Relaxed structures from a DFT study of an adatom of P on free-standing monolayer h-BN

They can include metastable forms and reference structures, such as a clean host or a free molecule. Learned potentials proposed many of the starting structures, and made any amorphous part.

A slab (B81N81P, charge +2, net moment 1 μB), relaxed in r2SCAN+rVV10:
163
Lattice="22.4948 0 0 -11.2474 19.4811 0 0 0 16" pbc="T T F"
N -9.973 18.745 6.931
N 17.485 1.448 7.046
B 16.228 2.173 7.041
B 18.713 2.184 7.038
N 16.238 3.613 7.03
N 18.737 3.615 7.047
B 17.479 4.341 7.043
N -8.744 16.589 7.036
N -6.247 16.594 7.042
B -7.487 17.31 7.019
N -7.491 18.759 7.034
B 5.013 0 7.098
B 7.503 0.001 7.115
B 9.999 0.002 7.117
B 12.494 0.002 7.11
B 14.988 0.005 7.106
B 17.476 0.011 7.128
N 7.497 1.443 7.141
N 9.996 1.444 7.12
N 12.493 1.445 7.094
N 14.99 1.446 7.065
N 19.976 1.455 7.078
B 8.749 2.166 7.14
B 11.243 2.167 7.107
B 13.738 2.17 7.072
N 11.243 3.61 7.112
N 13.741 3.611 7.066
B 9.996 4.332 7.143
B 12.491 4.332 7.093
B 14.986 4.336 7.052
B 19.976 4.341 7.131
N -2.504 5.771 7.147
N 12.492 5.775 7.107
N 14.991 5.776 7.069
N 17.49 5.776 7.07
B 11.243 6.496 7.142
B 13.741 6.498 7.097
B 16.237 6.499 7.077
B 18.737 6.499 7.111
N -3.751 7.936 7.129
N 13.743 7.939 7.118
N 16.243 7.94 7.101
B -5.002 8.66 7.117
B 12.494 8.659 7.149
B 14.992 8.661 7.115
N -4.999 10.101 7.126
N 14.995 10.103 7.128
B -6.249 10.821 7.123
B -3.749 10.822 7.139
B 13.746 10.822 7.149
N -6.248 12.265 7.118
N -3.748 12.264 7.131
N 13.746 12.267 7.149
B -7.497 12.983 7.12
B -4.996 12.985 7.112
B -2.497 12.985 7.143
N -7.497 14.428 7.094
N -4.998 14.429 7.09
N -2.498 14.43 7.127
B -8.741 15.14 7.102
B -6.244 15.146 7.071
B -3.746 15.15 7.099
B -1.246 15.152 7.142
N -3.747 16.595 7.09
N -1.248 16.595 7.129
B -9.98 17.294 7.06
B -4.992 17.316 7.069
B -2.496 17.316 7.11
B 0.001 17.317 7.135
N -4.996 18.76 7.091
N -2.498 18.76 7.113
N 0 18.76 7.12
N 2.499 18.762 7.123
N 4.998 18.764 7.143
B -8.72 19.477 7.058
B 19.94 0.037 7.241
N 4.997 1.442 7.166
B 3.761 2.166 7.243
B 6.254 2.167 7.175
B 21.186 2.194 7.241
N -1.258 3.602 7.231
N 6.247 3.607 7.216
N 8.745 3.609 7.159
B 7.499 4.331 7.198
N 7.496 5.772 7.218
N 9.994 5.774 7.159
B -1.255 6.494 7.214
B 8.747 6.495 7.197
N -1.251 7.931 7.206
N 8.746 7.938 7.216
N 11.244 7.939 7.163
B -2.501 8.657 7.165
B -0.001 8.656 7.237
B 7.497 8.659 7.247
B 9.996 8.659 7.2
N -2.499 10.099 7.164
N 0.001 10.097 7.222
N 9.997 10.103 7.223
N 12.495 10.103 7.168
B -1.248 10.821 7.187
B 1.25 10.821 7.238
B 11.246 10.821 7.205
N -1.248 12.264 7.174
N 1.252 12.265 7.223
N 11.247 12.268 7.224
B 0.001 12.987 7.19
B 2.502 12.988 7.237
B 12.498 12.982 7.182
N 0.003 14.43 7.172
N 2.503 14.432 7.22
N 12.498 14.433 7.172
B 11.253 15.141 7.247
B 1.252 15.152 7.184
B 3.75 15.154 7.234
N 1.252 16.596 7.159
N 3.754 16.599 7.202
B 2.5 17.319 7.16
B 4.996 17.321 7.21
N 7.499 18.77 7.23
B -11.167 19.435 7.183
N 2.492 1.431 7.256
N 3.746 3.6 7.302
B -0.004 4.333 7.32
B 2.508 4.331 7.34
B 5.004 4.33 7.267
N -0.004 5.761 7.288
N 2.497 5.764 7.321
N 4.997 5.769 7.279
B 1.25 6.492 7.302
B 3.751 6.494 7.298
B 6.25 6.495 7.253
N 1.248 7.93 7.277
N 3.748 7.933 7.288
N 6.247 7.936 7.261
B 2.5 8.657 7.279
B 4.999 8.657 7.277
N 2.5 10.099 7.264
N 4.999 10.101 7.277
N 7.498 10.103 7.263
B 3.749 10.823 7.27
B 6.249 10.823 7.278
B 8.748 10.822 7.257
N 3.752 12.267 7.263
N 6.251 12.269 7.289
N 8.75 12.269 7.283
B 5 12.988 7.278
B 7.499 12.986 7.3
B 10 12.983 7.272
N 5.004 14.435 7.275
N 7.504 14.437 7.322
N 10.003 14.437 7.306
B 8.751 15.144 7.342
B 6.25 15.153 7.3
N 6.257 16.604 7.285
N 11.254 16.608 7.258
B 7.492 17.318 7.318
B 1.288 2.175 7.409
N 1.244 3.592 7.396
N 8.758 16.608 7.396
B 10.008 17.278 7.41
N -0.035 1.411 7.498
N 10.008 18.807 7.498
P 21.921 0.331 9.069

A slab (B81N81P, charge +2, net moment 1 μB), relaxed in r2SCAN+rVV10:
163
Lattice="22.4948 0 0 -11.2474 19.4811 0 0 0 16" pbc="T T F"
B 5.007 0.002 6.845
B 7.5 0.001 6.798
B 9.998 0.001 6.783
B 12.496 0.001 6.799
B 14.99 0.002 6.846
N 5.001 1.444 6.833
N 7.5 1.443 6.789
N 9.998 1.443 6.775
N 12.496 1.443 6.791
N 14.995 1.444 6.835
B 6.253 2.167 6.802
B 8.75 2.165 6.775
B 11.246 2.165 6.776
B 13.743 2.167 6.804
N 3.752 3.609 6.832
N 6.25 3.608 6.789
N 8.749 3.608 6.767
N 11.247 3.608 6.769
N 13.746 3.608 6.792
N 16.244 3.609 6.836
B 2.506 4.334 6.844
B 5.004 4.331 6.801
B 7.499 4.33 6.772
B 9.998 4.33 6.763
B 12.497 4.33 6.775
B 14.993 4.331 6.805
B 17.491 4.334 6.847
N 0.001 5.77 6.849
N 2.501 5.772 6.819
N 5 5.773 6.787
N 7.499 5.772 6.766
N 9.998 5.772 6.76
N 12.497 5.772 6.769
N 14.996 5.773 6.792
N 17.495 5.772 6.823
B -3.751 6.494 6.825
B -1.249 6.495 6.837
B 1.252 6.494 6.822
B 3.751 6.495 6.796
B 6.25 6.495 6.773
B 8.75 6.493 6.762
B 11.247 6.493 6.764
B 13.746 6.495 6.777
B 16.245 6.495 6.8
N -3.749 7.936 6.805
N -1.249 7.935 6.812
N 1.25 7.936 6.803
N 3.75 7.937 6.786
N 6.249 7.937 6.773
N 8.748 7.936 6.767
N 11.248 7.936 6.768
N 13.747 7.937 6.777
N 16.246 7.937 6.791
B -4.999 8.659 6.795
B -2.499 8.658 6.803
B 0 8.658 6.801
B 2.5 8.659 6.791
B 5 8.658 6.78
B 7.498 8.657 6.773
B 9.998 8.657 6.773
B 12.498 8.657 6.776
B 14.996 8.658 6.784
N -4.999 10.101 6.791
N -2.499 10.101 6.792
N 0 10.101 6.79
N 2.5 10.101 6.787
N 4.999 10.101 6.786
N 7.499 10.1 6.787
N 9.998 10.1 6.79
N 12.498 10.1 6.79
N 14.997 10.101 6.79
B -6.247 10.822 6.794
B -3.75 10.822 6.791
B -1.249 10.824 6.789
B 1.251 10.822 6.788
B 3.749 10.822 6.79
B 6.249 10.821 6.795
B 8.749 10.818 6.801
B 11.247 10.818 6.802
B 13.747 10.821 6.799
N -6.249 12.266 6.805
N -3.749 12.266 6.792
N -1.249 12.266 6.787
N 1.251 12.266 6.79
N 3.75 12.266 6.801
N 6.249 12.265 6.818
N 8.749 12.263 6.832
N 11.248 12.263 6.833
N 13.747 12.265 6.821
B -7.498 12.985 6.824
B -4.999 12.988 6.803
B -2.498 12.987 6.79
B 0 12.987 6.788
B 2.5 12.988 6.8
B 5 12.985 6.821
B 7.497 12.98 6.842
B 12.499 12.98 6.845
N -7.5 14.431 6.85
N -5 14.431 6.813
N -2.499 14.431 6.792
N 0.001 14.431 6.791
N 2.501 14.431 6.81
N 5.001 14.431 6.847
B -6.247 15.151 6.838
B -3.749 15.152 6.803
B -1.249 15.153 6.79
B 1.251 15.152 6.801
B 3.748 15.151 6.835
N -6.25 16.596 6.849
N -3.749 16.595 6.804
N -1.249 16.595 6.79
N 1.251 16.595 6.804
N 3.751 16.596 6.848
B -4.997 17.318 6.824
B -2.498 17.316 6.793
B -0.001 17.316 6.793
B 2.498 17.318 6.823
N -4.998 18.76 6.82
N -2.499 18.76 6.789
N 0 18.76 6.789
N 2.499 18.76 6.821
B 2.518 0.008 6.932
B 17.478 0.008 6.933
N 2.503 1.445 6.91
N 17.493 1.445 6.912
B 1.266 2.177 6.932
B 3.759 2.17 6.856
B 16.238 2.17 6.859
B 18.73 2.177 6.934
N -1.249 3.605 6.929
N 1.252 3.609 6.886
N 18.744 3.609 6.889
B -2.502 4.333 6.89
B 0.004 4.333 6.889
N -2.499 5.77 6.85
B 9.998 12.977 6.856
N 7.499 14.428 6.885
N 9.998 14.427 6.909
N 12.497 14.428 6.887
B -8.745 15.147 6.889
B 6.247 15.147 6.887
B 8.746 15.132 6.931
B 11.25 15.132 6.932
N -8.75 16.596 6.928
N 6.251 16.596 6.927
B -7.492 17.317 6.889
B 4.994 17.317 6.888
N -7.496 18.761 6.887
N 4.997 18.761 6.887
N 0.004 1.446 7.018
N 19.992 1.446 7.019
B -1.249 2.179 6.997
N 8.748 16.59 7.017
N 11.248 16.59 7.018
B -9.985 17.309 6.996
B 7.486 17.309 6.995
N -9.993 18.761 7.018
N 7.495 18.761 7.018
B 0.058 0.033 7.106
B 19.939 0.033 7.106
B 9.998 17.25 7.105
N 9.998 18.759 7.385
P 9.998 18.759 9.24

A slab (B81N81P, charge +1, net moment 2 μB), relaxed in r2SCAN+rVV10:
163
Lattice="22.4948 0 0 -11.2474 19.4811 0 0 0 16" pbc="T T F"
B 7.502 0.002 6.812
B 9.998 0.001 6.798
B 12.494 0.002 6.813
N 5.001 1.444 6.846
N 7.5 1.444 6.805
N 9.998 1.444 6.79
N 12.497 1.444 6.804
N 14.995 1.444 6.845
B 6.255 2.168 6.818
B 8.75 2.166 6.791
B 11.246 2.166 6.79
B 13.741 2.168 6.816
N 3.752 3.609 6.849
N 6.25 3.608 6.807
N 8.749 3.608 6.783
N 11.247 3.608 6.782
N 13.746 3.608 6.804
N 16.244 3.608 6.846
B 5.005 4.332 6.82
B 7.501 4.331 6.79
B 9.998 4.33 6.778
B 12.495 4.331 6.787
B 14.991 4.332 6.816
N 2.501 5.772 6.84
N 5 5.772 6.808
N 7.499 5.772 6.784
N 9.998 5.772 6.774
N 12.497 5.772 6.781
N 14.996 5.772 6.804
N 17.495 5.772 6.836
B -3.752 6.496 6.84
B 1.253 6.496 6.843
B 3.753 6.496 6.818
B 6.251 6.494 6.794
B 8.749 6.493 6.778
B 11.247 6.493 6.777
B 13.745 6.494 6.789
B 16.243 6.496 6.813
N -3.749 7.935 6.821
N -1.249 7.934 6.831
N 1.251 7.935 6.824
N 3.75 7.936 6.809
N 6.25 7.936 6.793
N 8.749 7.936 6.782
N 11.248 7.936 6.781
N 13.747 7.936 6.788
N 16.246 7.936 6.803
B -5 8.658 6.808
B -2.5 8.659 6.82
B 0.001 8.659 6.821
B 2.501 8.658 6.813
B 5.001 8.657 6.802
B 7.499 8.656 6.792
B 9.998 8.655 6.787
B 12.497 8.656 6.788
B 14.995 8.657 6.796
N -4.999 10.101 6.804
N -2.499 10.1 6.808
N 0.001 10.1 6.81
N 2.5 10.101 6.809
N 5 10.101 6.807
N 7.499 10.1 6.805
N 9.998 10.1 6.803
N 12.497 10.1 6.801
N 14.996 10.101 6.801
B -6.249 10.821 6.805
B -3.749 10.822 6.805
B -1.249 10.823 6.807
B 1.25 10.822 6.809
B 3.75 10.821 6.812
B 6.249 10.818 6.814
B 8.748 10.816 6.815
B 11.248 10.816 6.813
B 13.747 10.819 6.808
N -6.25 12.266 6.815
N -3.75 12.266 6.805
N -1.249 12.266 6.803
N 1.251 12.266 6.809
N 3.751 12.266 6.822
N 6.25 12.264 6.835
N 8.749 12.263 6.843
N 11.247 12.263 6.841
N 13.746 12.265 6.829
B -7.497 12.984 6.832
B -4.998 12.986 6.814
B -2.499 12.987 6.804
B 0 12.987 6.806
B 2.5 12.986 6.82
B 4.999 12.984 6.839
N -5 14.431 6.823
N -2.5 14.431 6.805
N 0.001 14.431 6.808
N 2.502 14.431 6.829
B -6.246 15.151 6.845
B -3.748 15.152 6.814
B -1.249 15.152 6.805
B 1.249 15.152 6.818
N -3.75 16.596 6.816
N -1.249 16.596 6.805
N 1.251 16.596 6.82
B -4.995 17.318 6.834
B -2.498 17.317 6.807
B -0.001 17.317 6.809
B 2.496 17.318 6.838
N -4.998 18.761 6.832
N -2.499 18.76 6.803
N 0 18.76 6.804
N 2.499 18.761 6.835
B 2.52 0.008 6.936
B 5.008 0.004 6.855
B 14.988 0.004 6.857
B 17.476 0.008 6.937
N 2.503 1.445 6.918
N 17.493 1.445 6.917
B 1.267 2.178 6.941
B 3.761 2.171 6.869
B 16.235 2.171 6.867
B 18.729 2.178 6.939
N -1.249 3.604 6.94
N 1.253 3.608 6.9
N 18.744 3.608 6.898
B -2.503 4.335 6.902
B 0.005 4.335 6.903
B 2.508 4.335 6.861
B 17.489 4.335 6.858
N -2.5 5.77 6.866
N 0.001 5.77 6.867
B -1.249 6.496 6.855
B 7.497 12.978 6.856
B 9.998 12.974 6.863
B 12.499 12.978 6.851
N -7.5 14.431 6.855
N 5.002 14.431 6.863
N 7.499 14.428 6.894
N 9.998 14.427 6.913
N 12.497 14.428 6.889
B -8.744 15.145 6.892
B 6.246 15.145 6.898
B 8.745 15.13 6.935
B 11.251 15.13 6.932
B 3.747 15.151 6.852
N -8.75 16.596 6.93
N -6.25 16.596 6.856
N 3.751 16.596 6.863
N 6.252 16.596 6.935
B -7.49 17.317 6.893
B 4.992 17.317 6.899
N -7.496 18.761 6.892
N 4.997 18.761 6.896
N 0.004 1.446 7.022
N 19.992 1.446 7.021
B -1.249 2.18 7.003
N 8.748 16.59 7.018
N 11.249 16.59 7.015
B -9.984 17.309 6.995
B 7.485 17.309 6.998
N -9.993 18.761 7.017
N 7.495 18.761 7.018
B 0.06 0.034 7.104
B 19.936 0.034 7.104
B 9.998 17.248 7.102
N 9.998 18.759 7.381
P 9.998 18.758 9.226

A slab (B81N81P, net moment 3 μB), relaxed in r2SCAN+rVV10:
163
Lattice="22.4948 0 0 -11.2474 19.4811 0 0 0 16" pbc="T T F"
B -0.001 0 6.348
B 2.498 0 6.333
B 4.998 0 6.338
N 2.498 1.443 6.345
N 4.998 1.443 6.348
N -7.499 14.431 6.342
N 12.496 14.431 6.341
B -8.749 15.152 6.332
B -6.25 15.152 6.343
B 11.246 15.152 6.344
N -8.749 16.595 6.314
N -6.25 16.595 6.332
N 11.246 16.595 6.34
B -9.999 17.317 6.329
B -7.499 17.317 6.322
B -5 17.317 6.345
N -9.999 18.76 6.335
N -7.499 18.76 6.32
N -5 18.76 6.347
B 7.497 0 6.357
B 9.997 0 6.369
B 12.496 0 6.374
B 14.995 0 6.374
B 17.495 0 6.37
B 19.994 0 6.361
N -0.001 1.443 6.355
N 7.497 1.443 6.36
N 9.997 1.443 6.37
N 12.496 1.443 6.374
N 14.995 1.443 6.375
N 17.495 1.443 6.372
N 19.994 1.443 6.365
B -1.251 2.165 6.363
B 1.249 2.165 6.354
B 3.748 2.165 6.35
B 6.248 2.165 6.357
B 8.747 2.165 6.366
B 11.246 2.165 6.372
B 13.746 2.165 6.375
B 16.245 2.165 6.374
B 18.745 2.165 6.37
N -1.251 3.608 6.368
N 1.249 3.608 6.362
N 3.748 3.608 6.359
N 6.247 3.608 6.363
N 8.747 3.608 6.368
N 11.246 3.608 6.373
N 13.746 3.608 6.375
N 16.245 3.608 6.375
N 18.745 3.608 6.372
B -2.501 4.329 6.372
B -0.001 4.329 6.367
B 2.498 4.329 6.363
B 4.998 4.329 6.363
B 7.497 4.329 6.367
B 9.997 4.329 6.371
B 12.496 4.329 6.374
B 14.995 4.329 6.375
B 17.495 4.329 6.374
N -2.501 5.772 6.374
N -0.001 5.772 6.371
N 2.498 5.772 6.368
N 4.998 5.772 6.367
N 7.497 5.772 6.369
N 9.997 5.772 6.371
N 12.496 5.772 6.373
N 14.995 5.772 6.374
N 17.495 5.772 6.375
B -3.75 6.494 6.375
B -1.251 6.494 6.373
B 1.249 6.494 6.371
B 3.748 6.494 6.369
B 6.247 6.494 6.369
B 8.747 6.494 6.37
B 11.246 6.494 6.372
B 13.746 6.494 6.373
B 16.245 6.494 6.374
N -3.75 7.937 6.375
N -1.251 7.937 6.375
N 1.249 7.937 6.373
N 3.748 7.937 6.371
N 6.247 7.937 6.37
N 8.747 7.937 6.37
N 11.246 7.937 6.37
N 13.746 7.937 6.371
N 16.245 7.937 6.373
B -5 8.658 6.373
B -2.501 8.658 6.375
B -0.001 8.658 6.375
B 2.498 8.658 6.373
B 4.998 8.658 6.371
B 7.497 8.658 6.37
B 9.997 8.658 6.369
B 12.496 8.658 6.369
B 14.995 8.658 6.37
N -5 10.101 6.371
N -2.501 10.101 6.374
N -0.001 10.101 6.375
N 2.498 10.101 6.374
N 4.998 10.101 6.372
N 7.497 10.101 6.369
N 9.997 10.101 6.366
N 12.496 10.101 6.365
N 14.995 10.101 6.367
B -6.25 10.823 6.366
B -3.75 10.823 6.372
B -1.251 10.823 6.374
B 1.249 10.823 6.375
B 3.748 10.823 6.373
B 6.247 10.823 6.37
B 8.747 10.823 6.366
B 11.246 10.823 6.363
B 13.746 10.823 6.362
N -6.25 12.266 6.361
N -3.75 12.266 6.369
N -1.251 12.266 6.374
N 1.249 12.266 6.375
N 3.748 12.266 6.373
N 6.248 12.266 6.369
N 8.747 12.266 6.363
N 11.246 12.266 6.357
N 13.746 12.266 6.355
B -7.499 12.987 6.353
B -5 12.988 6.362
B -2.501 12.988 6.37
B -0.001 12.988 6.374
B 2.498 12.988 6.374
B 4.998 12.988 6.371
B 7.497 12.988 6.365
B 9.997 12.988 6.358
B 12.496 12.987 6.351
N -5 14.431 6.356
N -2.501 14.431 6.368
N -0.001 14.431 6.374
N 2.498 14.431 6.374
N 4.998 14.431 6.371
N 7.497 14.431 6.364
N 9.997 14.431 6.353
B -3.75 15.152 6.36
B -1.251 15.152 6.371
B 1.249 15.152 6.374
B 3.748 15.152 6.373
B 6.248 15.152 6.367
B 8.747 15.152 6.358
N -3.75 16.595 6.357
N -1.251 16.595 6.37
N 1.249 16.595 6.374
N 3.748 16.595 6.373
N 6.248 16.595 6.368
N 8.747 16.595 6.357
B -2.501 17.317 6.364
B -0.001 17.317 6.372
B 2.498 17.317 6.374
B 4.998 17.317 6.371
B 7.497 17.317 6.364
B 9.997 17.317 6.35
N -2.501 18.76 6.364
N -0.001 18.76 6.372
N 2.498 18.76 6.375
N 4.998 18.76 6.372
N 7.497 18.76 6.365
N 9.997 18.76 6.353
P -8.002 17.515 9.686

A slab (B81N81P, net moment 1 μB), relaxed in r2SCAN+rVV10:
163
Lattice="22.4948 0 0 -11.2474 19.4811 0 0 0 16" pbc="T T F"
B 9.998 -0.001 6.74
N 9.998 1.443 6.742
N -2.499 10.101 6.724
N 0 10.101 6.725
B -3.75 10.823 6.731
B -1.249 10.823 6.717
B 1.251 10.823 6.732
N -3.75 12.266 6.727
N -1.249 12.266 6.707
N 1.251 12.266 6.727
B -2.5 12.987 6.714
B 0.001 12.987 6.715
N -2.5 14.431 6.717
N 0.001 14.431 6.717
B -3.75 15.152 6.749
B -1.249 15.152 6.716
B 1.252 15.152 6.748
N -1.249 16.595 6.722
B -2.5 17.316 6.739
B 0.001 17.316 6.737
N -2.5 18.759 6.744
N 0.001 18.759 6.743
B 7.498 -0.001 6.778
B 12.499 -0.001 6.775
N 7.498 1.443 6.776
N 12.498 1.443 6.774
B 6.249 2.164 6.813
B 8.748 2.164 6.754
B 11.248 2.164 6.753
B 13.747 2.164 6.811
N 6.249 3.607 6.799
N 8.748 3.607 6.754
N 11.248 3.607 6.753
N 13.747 3.607 6.797
B 5 4.33 6.822
B 7.499 4.329 6.773
B 9.998 4.329 6.754
B 12.497 4.329 6.772
B 14.996 4.33 6.82
N 2.5 5.773 6.831
N 4.999 5.772 6.8
N 7.499 5.772 6.775
N 9.998 5.772 6.766
N 12.497 5.772 6.774
N 14.997 5.772 6.799
N 17.496 5.773 6.83
B -3.75 6.495 6.818
B -1.249 6.495 6.828
B 1.251 6.495 6.819
B 3.751 6.495 6.802
B 6.25 6.494 6.787
B 8.749 6.494 6.78
B 11.247 6.494 6.78
B 13.746 6.494 6.787
B 16.245 6.495 6.801
N -3.749 7.936 6.772
N -1.249 7.936 6.772
N 1.25 7.936 6.772
N 3.75 7.937 6.78
N 6.249 7.937 6.795
N 8.748 7.937 6.809
N 11.248 7.937 6.809
N 13.747 7.937 6.795
N 16.246 7.937 6.78
B -4.999 8.659 6.765
B -2.499 8.658 6.754
B 0.001 8.658 6.754
B 2.5 8.659 6.765
B 5 8.659 6.79
B 7.499 8.659 6.82
B 9.998 8.659 6.835
B 12.497 8.659 6.82
B 14.996 8.659 6.791
N -4.999 10.101 6.75
N 2.5 10.101 6.75
N 4.999 10.101 6.802
N 14.997 10.101 6.804
B -6.249 10.823 6.782
B 3.75 10.823 6.781
N -6.249 12.266 6.797
N 3.75 12.266 6.795
B -5 12.987 6.766
B 2.501 12.987 6.764
N -5 14.431 6.78
N 2.501 14.431 6.777
B -6.25 15.151 6.845
B 3.751 15.151 6.842
N -3.751 16.595 6.759
N 1.252 16.595 6.757
B -5.001 17.316 6.813
B 2.502 17.316 6.809
N -5 18.759 6.82
N 2.501 18.759 6.816
B 4.999 -0.001 6.88
B 14.997 -0.001 6.877
N 4.999 1.443 6.869
N 14.997 1.443 6.867
B 3.752 2.166 6.909
B 16.244 2.166 6.908
N 1.252 3.611 6.935
N 3.75 3.608 6.871
N 16.246 3.608 6.869
N 18.744 3.611 6.936
B -2.501 4.333 6.924
B 0.002 4.333 6.924
B 2.503 4.332 6.879
B 17.493 4.332 6.879
N -2.499 5.772 6.855
N 0 5.772 6.856
N 7.499 10.101 6.86
N 9.998 10.1 6.891
N 12.497 10.101 6.861
B 6.249 10.823 6.851
B 8.749 10.823 6.911
B 11.247 10.823 6.912
B 13.747 10.823 6.853
N 6.248 12.264 6.891
N 13.748 12.264 6.893
B -7.499 12.986 6.861
B 5 12.987 6.859
N -7.498 14.429 6.894
N 4.999 14.429 6.891
N -6.25 16.595 6.864
N 3.752 16.595 6.86
B -7.5 17.314 6.943
B 5.001 17.314 6.941
B 2.504 0 7.026
B 17.492 0 7.027
N 2.501 1.444 6.987
N 17.495 1.444 6.988
B 1.258 2.173 7.002
B 18.738 2.173 7.003
N -1.249 3.61 6.973
N 8.748 12.263 6.982
N 11.248 12.263 6.982
B 7.498 12.985 6.966
B 9.998 12.987 7.04
B 12.498 12.985 6.967
N 7.495 14.425 7.023
N 12.501 14.425 7.023
B 6.249 15.148 6.977
B 13.747 15.148 6.979
N -8.747 16.593 7.01
N 6.248 16.593 7.01
N -7.498 18.76 6.953
N 4.999 18.76 6.951
N 0.005 1.453 7.082
N 19.991 1.453 7.083
B -1.249 2.174 7.057
N 9.998 14.423 7.145
B 8.744 15.148 7.142
B 11.252 15.148 7.142
B 7.502 17.3 7.138
B 12.494 17.3 7.138
N -9.995 18.761 7.139
N 7.496 18.761 7.141
B 0.037 0.029 7.209
B 19.959 0.029 7.21
N 8.732 16.579 7.245
N 11.264 16.579 7.246
N 9.998 18.79 7.405
B 9.998 17.267 7.563
P 9.998 18.419 9.293

A slab (B81N81P, charge +1, net moment 2 μB), relaxed in HSE06:
163
Lattice="22.4557 0 0 -11.2278 19.4472 0 0 0 16" pbc="T T F"
B 4.999 0.003 6.838
B 7.489 0.002 6.8
B 9.98 0.001 6.79
B 12.472 0.002 6.803
B 14.962 0.003 6.842
N 4.992 1.442 6.824
N 7.486 1.441 6.79
N 9.98 1.441 6.782
N 12.475 1.441 6.794
N 14.969 1.442 6.83
B 3.753 2.167 6.843
B 6.243 2.164 6.799
B 8.735 2.163 6.781
B 11.226 2.163 6.783
B 13.717 2.164 6.804
B 16.207 2.167 6.849
N 3.745 3.602 6.821
N 6.239 3.602 6.789
N 8.733 3.602 6.776
N 11.228 3.602 6.778
N 13.722 3.602 6.795
N 16.216 3.602 6.828
B 2.503 4.327 6.831
B 4.996 4.325 6.798
B 7.488 4.323 6.779
B 9.98 4.322 6.774
B 12.473 4.323 6.783
B 14.965 4.325 6.804
B 17.458 4.327 6.837
N -2.495 5.759 6.84
N 0 5.759 6.838
N 2.496 5.762 6.812
N 4.991 5.762 6.79
N 7.486 5.762 6.777
N 9.98 5.762 6.775
N 12.475 5.762 6.781
N 14.969 5.762 6.795
N 17.464 5.762 6.818
B -3.745 6.485 6.821
B -1.247 6.484 6.831
B 1.25 6.485 6.818
B 3.746 6.484 6.797
B 6.24 6.483 6.783
B 8.734 6.482 6.777
B 11.227 6.482 6.779
B 13.721 6.483 6.787
B 16.215 6.484 6.802
N -3.743 7.921 6.81
N -1.247 7.921 6.815
N 1.248 7.921 6.807
N 3.743 7.923 6.794
N 6.238 7.923 6.786
N 8.733 7.922 6.784
N 11.228 7.922 6.785
N 13.722 7.923 6.79
N 16.217 7.923 6.799
B -4.991 8.643 6.804
B -2.496 8.644 6.81
B 0.001 8.644 6.808
B 2.496 8.643 6.8
B 4.992 8.642 6.793
B 7.486 8.641 6.79
B 9.98 8.64 6.79
B 12.475 8.641 6.792
B 14.969 8.642 6.797
N -4.991 10.083 6.805
N -2.495 10.083 6.807
N 0 10.083 6.805
N 2.496 10.083 6.802
N 4.991 10.083 6.801
N 7.486 10.083 6.803
N 9.98 10.082 6.806
N 12.475 10.083 6.805
N 14.97 10.083 6.805
B -6.238 10.803 6.809
B -3.743 10.804 6.807
B -1.247 10.804 6.806
B 1.248 10.804 6.805
B 3.743 10.803 6.806
B 6.238 10.8 6.81
B 8.733 10.797 6.816
B 11.228 10.797 6.817
B 13.723 10.8 6.813
N -6.239 12.245 6.82
N -3.743 12.245 6.811
N -1.247 12.244 6.807
N 1.249 12.245 6.809
N 3.744 12.245 6.818
N 6.239 12.243 6.83
N 8.733 12.242 6.843
N 11.228 12.242 6.844
N 13.722 12.243 6.833
B -7.484 12.961 6.836
B -4.99 12.964 6.819
B -2.495 12.965 6.809
B 0 12.965 6.808
B 2.495 12.964 6.817
B 4.99 12.961 6.834
N -4.992 14.406 6.826
N -2.496 14.406 6.81
N 0.001 14.406 6.809
N 2.497 14.406 6.825
B -6.236 15.124 6.845
B -3.742 15.126 6.816
B -1.247 15.126 6.807
B 1.247 15.126 6.816
B 3.741 15.124 6.844
N -3.744 16.567 6.814
N -1.247 16.567 6.803
N 1.249 16.567 6.814
B -4.987 17.287 6.827
B -2.494 17.287 6.803
B -0.001 17.287 6.803
B 2.492 17.287 6.829
N -4.99 18.728 6.819
N -2.495 18.728 6.795
N 0 18.728 6.796
N 2.495 18.728 6.822
B 2.515 0.008 6.92
B 17.446 0.008 6.924
N 2.498 1.442 6.894
N 17.463 1.442 6.899
B 1.264 2.174 6.914
B 18.697 2.174 6.918
N -1.247 3.598 6.909
N 1.25 3.602 6.868
N 18.711 3.602 6.873
B -2.499 4.327 6.874
B 0.004 4.327 6.872
B 7.484 12.955 6.852
B 9.98 12.952 6.864
B 12.477 12.955 6.854
N -7.488 14.406 6.857
N 4.993 14.406 6.855
N 7.486 14.403 6.89
N 9.98 14.402 6.913
N 12.475 14.403 6.891
B -8.73 15.119 6.891
B 6.235 15.119 6.891
B 8.73 15.105 6.933
B 11.231 15.105 6.933
N -8.736 16.568 6.925
N -6.24 16.568 6.851
N 3.745 16.568 6.852
N 6.241 16.568 6.925
B -7.478 17.287 6.885
B 4.983 17.287 6.887
N -7.484 18.729 6.878
N 4.989 18.729 6.881
N 0.003 1.443 7.002
N 19.958 1.443 7.004
B -1.247 2.176 6.978
N 8.733 16.562 7.015
N 11.228 16.562 7.015
B -9.967 17.279 6.99
B 7.472 17.279 6.991
N -9.977 18.729 7.008
N 7.482 18.729 7.01
B 0.058 0.034 7.094
B 19.903 0.034 7.096
B 9.981 17.22 7.102
N 9.981 18.728 7.386
P 9.983 18.732 9.226
